Relaxed structures from a DFT study of Ruddlesden-Popper Sr3Zr2O7; (001) film at 0% biaxial strain

They can include metastable forms, forms that only their symmetry keeps from distorting, and reference structures, such as a clean host or a free molecule. Many lattices were held, and may come from another functional. Learned potentials proposed many of the starting structures, and made any amorphous part.

A crystal, started in the Ruddlesden–Popper n = 2 structure (Sr3Zr2O7), relaxed in PBEsol while clamped as a (001) film:
{"group": "Cmc2_1", "cell": {"a": 20.771, "b": 5.802, "c": 5.802}, "sites": [["O", "4a", 0, 0.3232, 0.9913], ["O", "8b", 0.084, 0.0364, 0.2964], ["O", "8b", 0.1121, 0.4617, 0.721], ["O", "8b", 0.1973, 0.1839, 0.0322], ["Sr", "4a", 0, 0.2459, 0.5399], ["Sr", "8b", 0.1889, 0.2389, 0.4782], ["Zr", "8b", 0.0992, 0.2514, 0.008]]}

A crystal, started in the Ruddlesden–Popper n = 2 structure (Sr3Zr2O7), relaxed in r2SCAN+rVV10 while clamped as a (001) film:
{"group": "Cmc2_1", "cell": {"a": 20.886, "b": 5.809, "c": 5.809}, "sites": [["O", "4a", 0, 0.3197, 0.993], ["O", "8b", 0.0846, 0.0362, 0.296], ["O", "8b", 0.1111, 0.4621, 0.7214], ["O", "8b", 0.1972, 0.188, 0.0289], ["Sr", "4a", 0, 0.2466, 0.5375], ["Sr", "8b", 0.1888, 0.2398, 0.4814], ["Zr", "8b", 0.099, 0.2513, 0.0084]]}

A crystal, started in the Ruddlesden–Popper n = 2 structure (Sr3Zr2O7), relaxed in LDA while clamped as a (001) film:
{"group": "Cmc2_1", "cell": {"a": 20.582, "b": 5.753, "c": 5.753}, "sites": [["O", "4a", 0, 0.3261, 0.9901], ["O", "8b", 0.0834, 0.0374, 0.2974], ["O", "8b", 0.1126, 0.4603, 0.7196], ["O", "8b", 0.1975, 0.182, 0.0336], ["Sr", "4a", 0, 0.2452, 0.542], ["Sr", "8b", 0.1891, 0.2395, 0.4766], ["Zr", "8b", 0.0991, 0.2514, 0.0082]]}
